Relaxed crystal structures

CoO (Fm-3m), relaxed in r2SCAN+rVV10:
{"group": "Fm-3m", "cell": {"a": 4.216}, "sites": [["Co", "4a", 0, 0, 0], ["O", "4b", 0.5, 0.5, 0.5]]}

Co2(OH)F3 (P-3m1), relaxed in r2SCAN+rVV10:
{"group": "P-3m1", "cell": {"a": 6, "c": 4.501}, "sites": [["Co", "3e", 0.5, 0, 0], ["Co", "1b", 0, 0, 0.5], ["F", "6i", 0.8307, 0.1693, 0.2624], ["O", "2d", "1/3", "2/3", 0.2117], ["H", "2d", "1/3", "2/3", 0.427]]}

CoF2 (P-3m1), relaxed in r2SCAN+rVV10:
{"group": "P-3m1", "cell": {"a": 6.083, "c": 4.229}, "sites": [["Co", "3e", 0.5, 0, 0], ["Co", "1b", 0, 0, 0.5], ["F", "6i", 0.8335, 0.1665, 0.2469], ["F", "2d", "1/3", "2/3", 0.2305]]}

CoF2 (P-3m1), relaxed in r2SCAN:
{"group": "P-3m1", "cell": {"a": 6.096, "c": 4.285}, "sites": [["Co", "3e", 0.5, 0, 0], ["Co", "1b", 0, 0, 0.5], ["F", "6i", 0.8337, 0.1663, 0.2457], ["F", "2d", "1/3", "2/3", 0.2259]]}

Co2OF3 (P-3m1), relaxed in r2SCAN+rVV10:
{"group": "P-3m1", "cell": {"a": 5.879, "c": 4.534}, "sites": [["Co", "3e", 0.5, 0, 0], ["Co", "1b", 0, 0, 0.5], ["F", "6i", 0.8373, 0.1627, 0.2517], ["O", "2d", "1/3", "2/3", 0.168]]}

CoCl2 (P-3m1), relaxed in r2SCAN+rVV10:
{"group": "P-3m1", "cell": {"a": 7.014, "c": 5.447}, "sites": [["Co", "3e", 0.5, 0, 0], ["Co", "1b", 0, 0, 0.5], ["Cl", "6i", 0.8319, 0.1681, 0.2529], ["Cl", "2d", "1/3", "2/3", 0.2286]]}
